Relaxed structures: R-3m PdCoO2(01-12) on R-3m CuAlO2(01-12)

1 cell of PdCoO2(01-12) on 1 of CuAlO2(01-12), with [2-1-10] along [2-1-10]; the film is strained by +0.6% and −4.1% in the plane and +2.1% along its normal. The learned potential PET-MAD placed the film on the substrate, for up to three pairs of terminations. DFT then relaxed up to 6 Å on each side of the interface, with the rest of the substrate held and the rest of the film rigid, and the same atoms of each slab alone.

The interface (8 Al, 5 Co, 8 Cu, 26 O and 5 Pd atoms), relaxed in r2SCAN+rVV10:
52
Lattice="2.8343 0 0 0 5.8806 0 0 0 43.2" pbc="T T F"
O 1.416 2.818 6.826
Cu 1.417 1.032 7.314
Al 2.834 3.791 7.39
O 1.416 5.087 7.735
O 2.833 3.541 9.224
Cu 0.001 1.752 9.695
Al 1.416 4.711 9.665
O 2.834 5.853 10.173
O 1.417 4.255 11.521
Cu 1.417 2.466 12.031
Al 0 5.406 12.031
O 1.417 0.677 12.549
O 0 4.937 13.87
Al 1.417 0.208 14.388
Cu 0 3.148 14.388
O 0 1.36 14.907
O 1.417 5.62 16.228
Al 0 0.891 16.746
Cu 1.417 3.832 16.746
O 1.417 2.043 17.264
O 0 0.422 18.585
Al 1.417 1.574 19.104
Cu 0 4.515 19.104
O 0 2.731 19.619
O 1.417 1.116 20.948
Al 0 2.27 21.458
Cu 1.417 5.217 21.462
O 1.417 3.435 21.967
O 0 1.816 23.297
Al 1.417 2.985 23.802
Cu 0 0.049 23.898
O 0 4.126 24.328
O 1.418 2.477 25.596
Pd 1.417 0.615 26.24
Co 0 3.56 26.188
O 1.417 4.627 26.798
O 0 3.005 28
Pd 0 1.142 28.616
Co 1.417 4.078 28.598
O 0 5.154 29.197
O 1.417 3.527 30.407
Pd 1.418 1.662 30.999
Co 0 4.603 31
O 1.418 5.679 31.587
O 0.001 4.058 32.803
Pd 0.001 2.19 33.378
Co 1.417 5.127 33.404
O 0.001 0.32 33.98
O 1.417 4.603 35.23
Pd 1.416 2.687 35.726
Co 2.834 5.752 35.772
O 1.416 0.854 36.389

The strained slab of R-3m PdCoO2(01-12) alone (5 Co, 10 O and 5 Pd atoms), relaxed in r2SCAN+rVV10:
20
Lattice="2.8343 0 0 0 5.8806 0 0 0 24" pbc="T T F"
O 1.418 2.458 6.616
Co 0 3.451 7.225
Pd 1.417 0.617 7.252
O 1.417 4.591 7.781
O 0 2.991 9.019
Pd 0 1.127 9.611
Co 1.417 4.068 9.593
O 0 5.143 10.192
O 1.417 3.52 11.41
Pd 1.418 1.654 11.998
Co 0 4.595 12
O 1.418 5.671 12.586
O 0.001 4.05 13.802
Pd 0.001 2.182 14.377
Co 1.417 5.119 14.403
O 0.001 0.312 14.979
O 1.417 4.595 16.229
Pd 1.416 2.679 16.726
Co 2.834 5.744 16.771
O 1.416 0.846 17.389
